Relaxed structures from a DFT study of an N vacancy near the interface of SiO2 on GaN(1-100)

They can include metastable forms and reference structures, such as a clean host or a free molecule. Learned potentials proposed many of the starting structures, and made any amorphous part.

A periodic cell (Ga80H4N79O70Si35, charge -2, net moment 1 μB), relaxed in r2SCAN:
268
Lattice="12.7344 0 0 0 10.3688 0 -0.7418 0.9081 25.2844" pbc="T T T"
N 10.889 4.637 0.383
N 1.533 9.976 0.518
Ga 10.934 2.648 0.613
N 4.576 4.832 0.624
Ga 10.93 7.887 0.6
Ga 1.403 7.994 0.559
N 10.809 9.832 0.58
Ga 1.392 2.694 0.713
N 7.709 4.595 0.695
N 1.411 4.653 0.664
Ga 7.753 8.008 0.705
Ga 4.591 2.869 0.82
Ga 4.548 8.054 0.818
N 4.62 10.01 0.838
N 7.721 9.979 0.92
Ga 7.75 2.682 0.968
Ga 12.487 5.346 1.431
Ga 9.349 5.345 1.543
N 12.554 7.254 1.461
N 12.518 2.04 1.615
Ga 2.955 5.457 1.595
N 9.352 7.293 1.621
Ga 12.552 10.341 1.562
Ga 2.954 0.255 1.717
N 9.418 2.139 1.74
N 2.992 2.207 1.7
Ga 6.171 5.423 1.661
N 2.918 7.403 1.665
N 6.164 7.367 1.685
Ga 9.399 0.189 1.751
Ga 6.156 0.262 1.849
N 6.12 2.203 1.841
Ga 12.534 8.157 3.216
N 12.503 4.769 3.32
Ga 12.512 2.807 3.428
N 2.964 4.823 3.435
N 9.355 4.784 3.413
Ga 9.385 2.825 3.534
Ga 2.96 2.858 3.516
N 6.154 4.809 3.499
Ga 6.161 8.014 3.526
Ga 9.395 8.003 3.463
Ga 2.901 8.056 3.498
N 2.843 10.012 3.542
Ga 6.152 2.853 3.619
N 6.152 9.964 3.628
N 9.481 9.96 3.57
Ga 1.324 5.467 4.313
Ga 10.971 5.456 4.32
N 11.014 7.42 4.348
N 10.953 2.235 4.441
N 1.369 2.262 4.405
Ga 7.78 5.443 4.381
Ga 4.538 5.464 4.394
N 1.298 7.436 4.371
N 4.526 7.413 4.413
N 7.781 7.392 4.41
Ga 7.827 0.236 4.454
Ga 1.106 0.296 4.484
Ga 4.487 0.256 4.457
Ga 11.213 0.265 4.506
N 4.537 2.211 4.462
N 7.78 2.196 4.452
Ga 1.362 2.875 6.229
N 1.359 4.834 6.185
N 4.557 4.816 6.236
N 7.763 4.806 6.228
N 10.941 4.826 6.194
Ga 1.357 8.045 6.232
Ga 10.968 8.036 6.214
Ga 4.55 2.861 6.273
Ga 7.77 2.85 6.271
Ga 10.942 2.868 6.252
Ga 4.54 8.039 6.26
Ga 7.765 8.03 6.251
N 1.388 9.983 6.321
N 4.544 9.988 6.282
N 7.763 9.981 6.285
N 10.93 9.971 6.341
Ga 6.164 5.448 7.142
Ga 9.36 5.446 7.145
Ga 2.947 5.458 7.131
Ga 12.517 5.459 7.146
Ga 2.959 0.263 7.191
Ga 6.151 0.258 7.155
Ga 9.351 0.26 7.19
N 2.953 2.222 7.159
N 6.163 2.216 7.169
N 9.354 2.219 7.199
N 12.521 2.216 7.175
N -0.201 7.401 7.211
N 2.948 7.405 7.196
N 6.149 7.399 7.162
N 9.37 7.392 7.153
Ga -0.205 10.619 7.213
Ga -0.225 2.858 8.99
Ga 2.961 2.86 8.971
Ga 6.165 2.861 8.992
Ga 9.34 2.858 9.028
N -0.223 4.814 8.998
N 2.952 4.817 8.975
N 6.169 4.814 8.992
N 9.352 4.807 9
Ga 6.142 8.037 8.999
Ga 9.37 8.039 8.982
N -0.206 9.985 9.05
N 2.966 9.989 9.028
N 6.145 9.987 8.992
N 9.339 9.992 9.031
Ga -0.182 8.039 9.056
Ga 2.953 8.045 9.052
N 1.372 2.196 9.871
N 4.567 2.204 9.874
Ga 7.766 5.429 9.93
Ga 10.928 5.435 9.949
Ga 1.367 5.478 9.907
Ga 4.557 5.463 9.871
N 7.763 7.38 9.868
Ga 4.557 10.612 9.923
Ga 7.729 10.645 9.893
Ga 10.937 10.629 9.933
N 7.737 2.232 9.967
N 10.929 2.22 9.957
N 4.55 7.411 9.986
N 10.949 7.388 9.961
Ga 1.385 10.599 9.959
N 1.4 7.419 10.088
Ga 1.376 2.89 11.637
Ga 7.77 8.055 11.649
Ga 4.551 2.868 11.661
N 4.561 4.825 11.684
N 1.355 4.851 11.725
N 7.715 10 11.701
Ga 7.71 2.856 11.816
Ga 10.937 2.869 11.783
N 7.784 4.799 11.804
N 10.903 4.816 11.813
Ga 4.57 8.042 11.848
Ga 10.953 8.025 11.775
N 1.388 9.953 11.792
N 4.534 9.979 11.752
N 10.942 9.974 11.757
Ga 1.412 8.028 12.014
N 2.951 2.25 12.531
N -0.163 2.165 12.622
Ga 2.979 5.439 12.648
N 6.249 7.356 12.631
Ga 9.319 10.605 12.613
N 6.084 2.162 12.733
N 9.332 2.171 12.661
Ga 6.145 5.399 12.653
N 9.317 7.441 12.668
Ga -0.204 10.56 12.712
Ga 2.963 10.635 12.736
Ga 6.13 10.564 12.688
Ga -0.217 5.388 12.753
Ga 9.339 5.458 12.807
N -0.248 7.34 12.925
N 3.11 7.384 13.14
H 9.359 2.457 13.642
Si 0.037 2.783 14.242
Si 2.893 2.892 14.165
O 5.995 4.437 14.198
O 2.881 4.478 14.16
O 6.096 9.557 14.223
O 9.165 9.796 14.218
H 2.902 10.333 14.221
Si 5.752 2.864 14.325
O -0.2 4.363 14.269
Si 6.375 7.984 14.273
Si 9.218 8.199 14.27
O -0.229 9.631 14.301
Si 12.147 8.087 14.522
O 9.458 5.021 14.59
O 1.507 2.331 14.797
O 4.27 2.393 14.842
Si 3.638 7.48 14.895
O 7.833 7.617 14.915
O 5.222 7.098 14.988
O 10.602 7.767 14.966
O 11.652 1.935 15.052
O 6.674 2.162 15.42
O 3.668 8.921 15.694
O 0.161 7.384 15.77
O 2.863 6.449 15.874
Si 9.365 4.706 16.158
O 7.91 4.13 16.54
Si 11.377 2.294 16.594
O 10.391 3.541 16.619
Si 7.276 2.689 16.811
O 8.257 1.46 17.108
O 9.628 5.883 17.233
O 0.048 2.712 17.26
Si 3.896 9.175 17.288
O 10.79 1.028 17.407
Si 0.095 7.599 17.384
Si 2.792 6.429 17.5
O 0.389 9.183 17.576
O 2.798 10.309 17.667
O 1.249 6.609 17.955
O 3.64 7.724 17.986
O 5.296 9.643 17.987
O 6.297 2.915 18.059
Si 9.362 1.057 18.171
O 3.417 5.109 18.191
O 11.485 7.295 18.211
Si 1.435 9.998 18.485
Si 10.121 6.527 18.622
Si 0.426 2.511 18.815
O 9.031 9.996 18.764
O 0.821 0.977 19.084
O 1.624 3.489 19.142
O 8.93 7.488 19.133
O 9.386 2.212 19.307
O 4.129 2.777 19.336
Si 3.102 4.014 19.353
Si 5.716 2.542 19.508
Si 5.631 9.835 19.59
O 11.92 2.941 19.732
O 1.823 8.996 19.664
Si 8.559 8.886 19.824
O 6.028 1.007 19.856
O 10.421 5.567 19.916
O 6.944 8.973 20.027
Si 10.576 2.366 20.401
O 4.315 9.513 20.497
O 6.343 3.426 20.714
O 3.172 4.619 20.838
O 3.275 7.179 20.841
Si 2.913 8.735 20.808
O 10.905 0.877 20.894
O 8.15 5.298 21.143
O 5.48 5.845 21.207
O 9.43 9.084 21.186
Si 9.751 5.045 21.312
O 10.061 3.457 21.463
Si 6.667 4.781 21.537
Si 3.881 5.877 21.526
O 12.073 8.97 21.729
Si 10.727 9.892 21.765
O 2.084 9.108 22.125
O 10.356 5.719 22.678
Si 0.595 9.265 22.758
O 3.471 5.819 23.095
O 0.356 10.857 23.059
O 6.645 4.639 23.15
O 10.537 10.428 23.261
O 2.68 0.893 23.78
O 8.198 11.038 23.775
O 8.26 6.516 23.891
O 5.446 11.072 23.906
Si 9.867 6.403 24.084
O 5.631 6.796 24.11
O 0.549 8.382 24.097
Si 1.139 1.259 24.225
Si 9.734 1.011 24.262
O 10.084 2.576 24.341
Si 6.882 5.807 24.251
O 10.382 7.888 24.294
O 0.816 2.822 24.351
Si 4.04 6.624 24.374
Si 4.044 1.298 24.514
O 3.495 8.111 24.514
H 7.056 8.706 24.479
Si 6.882 1.164 24.561
O 4.092 2.896 24.555
O 6.984 2.738 24.677
H 0.7 5.872 24.974

A periodic cell (Ga80H4N79O70Si35, charge -4, net moment 1 μB), relaxed in r2SCAN:
268
Lattice="12.7344 0 0 0 10.3688 0 -0.7418 0.9081 25.2844" pbc="T T T"
N 10.858 4.701 0.374
N 10.669 9.847 0.509
Ga 10.895 2.71 0.586
N 4.574 4.85 0.643
Ga 10.926 7.943 0.631
Ga 1.342 8.082 0.635
N 1.488 10.031 0.554
Ga 1.372 2.756 0.682
N 7.694 4.628 0.688
N 1.415 4.721 0.657
Ga 7.734 8.045 0.697
Ga 4.559 2.882 0.828
Ga 4.517 8.081 0.829
N 4.59 10.031 0.824
N 7.664 10.009 0.877
Ga 7.714 2.707 0.956
N 12.489 2.214 1.547
Ga 9.334 5.388 1.541
Ga 12.489 5.393 1.458
N 12.524 7.304 1.522
Ga 2.943 5.481 1.614
N 9.319 7.323 1.611
Ga 9.349 0.213 1.735
Ga 2.908 0.26 1.725
N 2.962 2.219 1.683
N 9.375 2.175 1.722
Ga 6.161 5.445 1.673
N 2.904 7.419 1.681
N 6.148 7.387 1.683
Ga 12.286 0.126 1.768
Ga 6.12 0.276 1.837
N 6.09 2.221 1.839
N 12.513 4.78 3.339
Ga -0.038 8.23 3.34
Ga 12.485 2.807 3.409
N 2.985 4.776 3.43
N 9.337 4.823 3.405
Ga 2.925 2.812 3.512
Ga 9.348 2.865 3.518
N 6.151 4.813 3.502
Ga 2.915 8.042 3.521
Ga 6.162 8.024 3.526
Ga 9.388 8.019 3.454
N 2.913 9.99 3.538
N 9.343 9.957 3.54
Ga 6.126 2.859 3.617
N 6.129 9.97 3.614
Ga 11.177 0.34 4.251
Ga 1.357 5.391 4.342
Ga 10.976 5.478 4.309
N 11.012 7.432 4.325
Ga 7.779 0.242 4.447
N 1.333 2.176 4.373
N 10.899 2.325 4.433
Ga 4.531 5.452 4.396
Ga 7.771 5.456 4.384
N 4.557 7.395 4.424
N 7.772 7.394 4.419
Ga 1.042 10.443 4.419
Ga 4.487 0.247 4.456
N 4.525 2.203 4.467
N 7.75 2.209 4.451
N 1.427 7.283 4.46
Ga 1.342 2.798 6.191
Ga 10.915 2.877 6.232
N 1.356 4.758 6.216
N 4.556 4.798 6.242
N 7.749 4.807 6.234
N 10.92 4.837 6.194
Ga 1.377 8.004 6.241
Ga 10.95 8.063 6.153
N 10.902 9.992 6.234
Ga 4.535 2.845 6.27
Ga 7.753 2.851 6.266
Ga 4.543 8.021 6.262
Ga 7.751 8.037 6.251
N 1.395 9.938 6.346
N 4.548 9.97 6.288
N 7.734 9.986 6.287
Ga 9.355 0.256 7.141
Ga 2.939 5.429 7.131
Ga 12.507 5.442 7.122
Ga 9.35 5.459 7.137
N 9.355 7.402 7.145
N 12.499 7.381 7.145
Ga 12.495 10.603 7.117
N 2.945 2.192 7.155
N 6.15 2.211 7.18
N 9.331 2.219 7.198
N 12.489 2.198 7.151
Ga 6.153 5.443 7.151
N 2.977 7.372 7.214
N 6.148 7.392 7.188
Ga 2.954 10.603 7.186
Ga 6.138 10.619 7.169
Ga -0.241 2.844 8.953
Ga 2.952 2.842 8.958
Ga 6.146 2.852 8.998
Ga 9.32 2.854 9.015
N -0.245 4.794 8.982
N 2.954 4.795 8.98
N 6.155 4.806 9.005
N 9.33 4.806 8.998
Ga -0.232 8.042 8.953
Ga 6.123 8.025 9.028
Ga 9.347 8.041 8.966
N -0.237 9.988 8.984
N 2.973 9.972 9.034
N 6.134 9.978 9.011
N 9.321 9.994 9.005
Ga 2.956 8.024 9.05
N 1.354 2.192 9.845
N 4.554 2.185 9.886
N 10.912 2.217 9.936
Ga 7.752 5.425 9.936
Ga 10.918 5.433 9.925
Ga 1.351 5.464 9.876
Ga 4.54 5.454 9.898
N 1.32 7.397 9.901
N 7.755 7.377 9.891
N 10.929 7.384 9.924
Ga 1.36 10.595 9.896
Ga 7.724 10.637 9.89
Ga 10.93 10.626 9.887
N 7.722 2.228 9.974
N 4.548 7.399 10.036
Ga 4.546 10.586 9.951
Ga 1.373 2.883 11.614
Ga 4.53 2.858 11.67
N 1.366 4.843 11.705
N 4.554 4.805 11.705
Ga 7.779 8.046 11.676
Ga 10.973 8.02 11.733
N 1.361 9.961 11.719
N 7.721 9.995 11.706
N 10.943 9.969 11.712
Ga 7.696 2.855 11.82
Ga 10.93 2.868 11.753
N 7.773 4.796 11.815
N 10.897 4.814 11.794
Ga 1.438 7.995 11.813
N 4.542 9.954 11.786
Ga 4.538 8.004 11.953
N 2.929 2.209 12.522
N -0.18 2.157 12.596
N 9.33 2.17 12.644
Ga 9.336 10.604 12.581
N 6.077 2.154 12.749
Ga -0.204 5.385 12.716
Ga 6.13 5.408 12.675
Ga 2.978 5.494 12.701
N 6.306 7.352 12.713
N 9.359 7.442 12.661
Ga -0.201 10.544 12.662
Ga 6.133 10.548 12.704
Ga 2.928 10.577 12.72
Ga 9.342 5.461 12.796
N -0.242 7.333 12.858
N 3.455 7.235 13.402
H 9.371 2.447 13.626
Si 2.848 2.858 14.146
Si 0.011 2.768 14.213
O -0.234 4.348 14.239
O 2.785 4.436 14.151
O 5.95 4.433 14.217
O 9.3 9.81 14.2
H 2.856 10.254 14.206
Si 5.715 2.859 14.331
Si 6.505 7.998 14.349
Si 9.336 8.213 14.257
O -0.181 9.624 14.26
O 6.199 9.571 14.258
Si 12.241 8.068 14.46
O 9.395 5 14.583
O 1.466 2.286 14.784
O 4.231 2.378 14.833
O 11.624 1.929 15.036
O 7.983 7.663 14.957
O 10.707 7.746 14.954
Si 3.895 7.364 15.059
O 5.502 7.136 15.268
O 6.618 2.173 15.457
O 0.286 7.361 15.703
O 3.759 8.843 15.798
O 3.134 6.307 16.028
Si 9.318 4.699 16.153
Si 11.346 2.291 16.573
O 10.337 3.52 16.596
O 7.862 4.144 16.581
Si 7.232 2.697 16.84
O 8.241 1.486 17.116
O 9.617 5.87 17.224
O 0.004 2.733 17.255
Si 0.18 7.539 17.321
O 10.769 1.022 17.396
Si 3.948 9.145 17.373
Si 2.901 6.388 17.619
O 0.459 9.12 17.556
O 2.845 10.289 17.722
O 1.319 6.554 17.933
O 6.262 2.874 18.108
O 11.552 7.22 18.122
O 3.673 7.723 18.127
O 5.339 9.633 18.069
Si 9.351 1.096 18.178
O 3.508 5.099 18.377
Si 1.457 9.964 18.492
Si 10.158 6.535 18.584
Si 0.426 2.491 18.792
O 8.975 10.067 18.813
O 0.782 0.942 19.026
O 1.675 3.416 19.086
O 9.002 7.552 19.067
O 9.417 2.282 19.28
O 4.153 2.737 19.495
Si 3.112 3.961 19.462
Si 5.746 2.504 19.585
O 1.823 9.001 19.708
Si 5.655 9.8 19.674
O 11.965 2.953 19.754
Si 8.58 8.896 19.834
O 6.063 0.971 19.942
O 10.428 5.61 19.909
O 6.968 8.921 20.084
Si 10.595 2.401 20.398
O 4.327 9.468 20.561
O 10.894 0.89 20.846
O 6.418 3.396 20.755
O 3.064 4.572 20.945
O 3.237 7.147 20.891
Si 2.902 8.714 20.862
O 8.139 5.339 21.109
O 5.416 5.763 21.21
O 9.463 9.072 21.18
Si 9.745 5.093 21.308
O 10.075 3.504 21.446
Si 6.677 4.784 21.548
Si 3.825 5.835 21.582
O 12.073 8.998 21.759
Si 10.733 9.924 21.765
O 2.067 9.107 22.164
O 10.325 5.776 22.673
Si 0.582 9.29 22.815
O 3.432 5.81 23.148
O 0.321 10.88 23.086
O 6.697 4.674 23.154
O 10.482 10.513 23.218
O 8.111 11.103 23.683
O 2.63 0.924 23.776
O 8.242 6.593 23.883
O 5.382 11.104 23.86
Si 9.85 6.474 24.095
O 5.607 6.8 24.074
Si 9.64 1.055 24.23
O 0.537 8.423 24.156
Si 1.092 1.287 24.271
O 9.981 2.627 24.318
O 0.795 2.86 24.327
Si 6.883 5.853 24.257
O 10.377 7.954 24.297
Si 4.027 6.638 24.405
Si 6.815 1.195 24.526
Si 3.994 1.323 24.508
O 3.494 8.129 24.52
H 7.005 8.728 24.471
O 4.05 2.923 24.551
O 6.897 2.769 24.664
H 0.707 5.99 24.985

A periodic cell (Ga80H4N79O70Si35, charge -4, net moment 1 μB), relaxed in r2SCAN:
268
Lattice="12.7344 0 0 0 10.3688 0 -0.7418 0.9081 25.2844" pbc="T T T"
N 10.869 4.689 0.358
N 1.59 10.016 0.455
Ga 10.929 2.696 0.588
N 1.412 4.713 0.644
N 4.58 4.87 0.642
Ga 10.936 7.942 0.61
Ga 1.381 8.054 0.577
N 10.82 9.88 0.589
Ga 1.398 2.751 0.67
N 7.7 4.629 0.681
Ga 7.744 8.041 0.686
Ga 4.595 2.904 0.812
Ga 4.539 8.101 0.809
N 4.636 10.053 0.796
Ga 7.751 2.712 0.949
N 7.723 10.008 0.893
Ga 12.478 5.388 1.429
Ga 9.341 5.376 1.533
N 12.54 7.296 1.475
Ga 12.647 0.06 1.631
N 12.518 2.146 1.559
Ga 2.947 5.503 1.594
N 9.334 7.321 1.595
N 2.914 7.444 1.649
Ga 9.404 0.214 1.739
Ga 2.96 0.293 1.69
N 9.414 2.166 1.716
N 2.992 2.251 1.672
Ga 6.17 5.457 1.667
N 6.157 7.401 1.669
Ga 6.162 0.29 1.827
N 6.125 2.233 1.825
N 12.477 4.793 3.31
Ga 12.446 8.203 3.263
Ga 12.505 2.826 3.401
N 9.32 4.785 3.39
N 2.951 4.858 3.421
Ga 9.356 8.014 3.445
Ga 9.375 2.827 3.519
Ga 2.954 2.894 3.496
N 6.139 4.828 3.49
Ga 6.143 8.04 3.514
Ga 2.884 8.085 3.483
N 2.886 10.033 3.506
N 9.425 9.968 3.547
Ga 6.146 2.874 3.607
N 6.143 9.987 3.599
Ga 10.929 5.439 4.317
Ga 1.299 5.493 4.301
N 10.921 7.367 4.345
N 1.276 7.455 4.333
Ga 7.805 0.249 4.444
Ga 1.096 0.336 4.367
Ga 4.49 0.277 4.439
N 4.531 2.236 4.441
N 7.765 2.21 4.441
N 10.945 2.22 4.403
N 1.37 2.315 4.38
Ga 4.523 5.487 4.388
Ga 7.762 5.456 4.38
N 4.514 7.432 4.389
N 7.747 7.402 4.396
Ga 11.21 0.204 4.455
Ga 1.349 2.893 6.207
Ga 10.917 2.853 6.219
N 4.541 4.828 6.219
N 7.734 4.813 6.218
N 10.902 4.808 6.181
N 1.337 4.853 6.166
Ga 7.732 8.038 6.246
Ga 10.904 8.039 6.173
Ga 1.33 8.067 6.187
Ga 4.529 8.053 6.24
N 1.373 10.007 6.242
Ga 4.534 2.874 6.261
Ga 7.745 2.858 6.266
N 4.536 10.003 6.256
N 7.729 9.989 6.269
N 10.884 9.975 6.309
Ga 12.507 0.262 7.134
N 2.937 2.231 7.132
N 12.502 2.226 7.131
Ga 9.33 5.449 7.143
Ga 2.927 5.477 7.117
Ga 12.485 5.468 7.116
N 2.933 7.42 7.126
N 9.325 7.395 7.147
N 12.476 7.406 7.097
Ga 2.935 0.268 7.155
Ga 6.126 0.263 7.163
Ga 9.321 0.263 7.176
N 6.141 2.224 7.161
N 9.327 2.223 7.183
Ga 6.138 5.459 7.151
N 6.129 7.409 7.154
N 2.939 4.818 8.943
Ga -0.253 8.057 8.925
Ga -0.254 2.869 8.95
Ga 2.949 2.869 8.953
Ga 6.132 2.86 8.998
Ga 9.306 2.863 9.018
N -0.261 4.814 8.958
N 6.143 4.81 8.987
N 9.313 4.811 8.991
Ga 2.94 8.034 9.003
Ga 6.105 8.03 9.025
Ga 9.322 8.043 8.984
N -0.241 10.007 8.96
N 2.95 9.993 8.983
N 6.121 9.988 8.989
N 9.302 9.999 9.009
N 1.344 2.225 9.821
N 1.293 7.409 9.802
N 4.539 2.189 9.868
N 10.904 2.229 9.918
Ga 7.729 5.43 9.947
Ga 10.904 5.447 9.923
Ga 1.344 5.49 9.867
Ga 4.524 5.472 9.893
N 7.734 7.382 9.887
N 10.92 7.396 9.898
Ga 1.35 10.629 9.88
Ga 4.524 10.583 9.943
Ga 7.7 10.64 9.901
Ga 10.923 10.635 9.881
N 7.708 2.233 9.963
N 4.532 7.404 9.952
Ga 1.362 2.899 11.607
Ga 4.52 2.859 11.667
Ga 10.917 2.884 11.746
N 4.538 4.798 11.687
N 1.369 4.856 11.687
Ga 1.607 8.032 11.707
Ga 7.744 8.037 11.694
Ga 11.009 8.023 11.721
N 1.332 10.017 11.675
N 7.708 9.993 11.701
N 10.938 9.975 11.687
Ga 7.671 2.865 11.826
N 7.748 4.804 11.814
N 10.889 4.829 11.783
N 4.516 9.965 11.771
Ga 4.21 8.004 11.958
N 2.911 2.213 12.511
N -0.201 2.172 12.581
N 9.317 2.175 12.622
N 9.382 7.453 12.636
Ga -0.208 10.551 12.641
Ga 9.327 10.605 12.56
N 6.061 2.143 12.744
Ga -0.193 5.41 12.701
Ga 2.978 5.487 12.747
Ga 6.086 5.451 12.69
N 6.303 7.361 12.741
Ga 6.104 10.516 12.702
Ga 2.899 10.587 12.696
Ga 9.324 5.477 12.789
N -0.186 7.351 12.812
H 9.363 2.444 13.606
N 3.606 7.064 13.575
Si 2.818 2.831 14.145
Si -0.009 2.777 14.198
O -0.245 4.359 14.221
O 2.713 4.402 14.168
O 5.912 4.424 14.208
Si 9.39 8.226 14.233
O -0.154 9.634 14.24
O 9.372 9.826 14.181
H 2.851 10.206 14.175
Si 5.69 2.85 14.323
O 6.228 9.584 14.273
Si 6.546 8.007 14.36
Si 12.3 8.067 14.416
O 9.356 4.983 14.577
O 1.432 2.246 14.77
O 4.207 2.356 14.823
O 8.047 7.701 14.95
O 10.765 7.736 14.915
O 11.594 1.959 15.032
Si 4.032 7.235 15.176
O 5.65 7.163 15.402
O 6.59 2.174 15.463
O 0.346 7.35 15.665
O 3.772 8.735 15.865
Si 9.282 4.705 16.149
O 3.33 6.158 16.171
Si 11.331 2.319 16.569
O 10.322 3.547 16.616
O 7.838 4.133 16.606
Si 7.203 2.686 16.847
O 8.218 1.479 17.13
O 9.566 5.891 17.213
O -0.009 2.752 17.262
Si 0.225 7.493 17.281
O 10.759 1.045 17.396
Si 3.968 9.096 17.415
O 0.48 9.073 17.557
Si 2.961 6.341 17.715
O 2.868 10.255 17.745
O 1.361 6.516 17.915
O 6.233 2.837 18.126
O 11.592 7.144 18.073
O 5.362 9.603 18.1
Si 9.344 1.109 18.18
O 3.686 7.703 18.228
O 3.534 5.08 18.544
Si 1.464 9.935 18.485
Si 10.177 6.526 18.554
Si 0.417 2.467 18.788
O 8.992 10.091 18.853
O 0.762 0.912 18.993
O 1.676 3.369 19.118
O 9.075 7.579 19.083
O 9.413 2.292 19.288
Si 3.104 3.894 19.549
Si 5.744 2.46 19.609
O 4.145 2.671 19.565
O 1.82 9.002 19.732
Si 5.681 9.758 19.698
O 11.968 2.927 19.771
O 10.419 5.588 19.884
Si 8.614 8.902 19.856
O 6.074 0.932 19.984
O 7.003 8.893 20.11
Si 10.585 2.406 20.406
O 4.362 9.387 20.588
O 6.425 3.37 20.767
Si 2.917 8.659 20.848
O 10.864 0.91 20.906
O 3.183 7.075 20.885
O 3.044 4.476 21.048
O 8.123 5.341 21.109
O 5.387 5.728 21.219
O 9.472 9.08 21.226
Si 9.732 5.096 21.284
O 10.065 3.512 21.452
Si 6.665 4.767 21.544
Si 3.796 5.786 21.599
O -0.637 9.006 21.727
Si 10.752 9.924 21.789
O 2.111 9.059 22.172
O 10.322 5.786 22.649
Si 0.616 9.284 22.768
O 0.409 10.891 23.01
O 6.686 4.667 23.155
O 3.423 5.811 23.172
O 10.586 10.471 23.282
O 2.727 0.965 23.707
O 8.226 11.062 23.758
O 8.242 6.588 23.878
O 5.473 11.12 23.863
Si 9.849 6.467 24.072
O 5.614 6.811 24.074
O 0.522 8.421 24.113
Si 1.184 1.303 24.181
Si 6.882 5.85 24.246
Si 9.757 1.045 24.276
O 10.083 2.617 24.319
O 0.85 2.866 24.309
O 10.37 7.948 24.286
Si 4.034 6.654 24.4
Si 6.905 1.192 24.539
Si 4.074 1.348 24.48
O 4.13 2.946 24.541
O 3.502 8.146 24.51
H 7.008 8.743 24.459
O 7.008 2.766 24.658
H 0.699 5.964 24.965
